Relaxed crystal structures

HfAg (P4/nmm), relaxed in r2SCAN:
{"group": "P4/nmm", "origin": 2, "cell": {"a": 3.423, "c": 6.592}, "sites": [["Hf", "2c", 0.25, 0.25, 0.1415], ["Ag", "2c", 0.25, 0.25, 0.6145]]}

HfAl (Pnma), relaxed in r2SCAN:
{"group": "Pnma", "cell": {"a": 5.613, "b": 4.669, "c": 5.695}, "sites": [["Hf", "4c", 0.1292, 0.25, 0.1275], ["Al", "4c", 0.0787, 0.25, 0.6302]]}

Hf2Ag (I4/mmm), relaxed in r2SCAN:
{"group": "I4/mmm", "cell": {"a": 3.206, "c": 11.943}, "sites": [["Hf", "4e", 0, 0, 0.3353], ["Ag", "2a", 0, 0, 0]]}
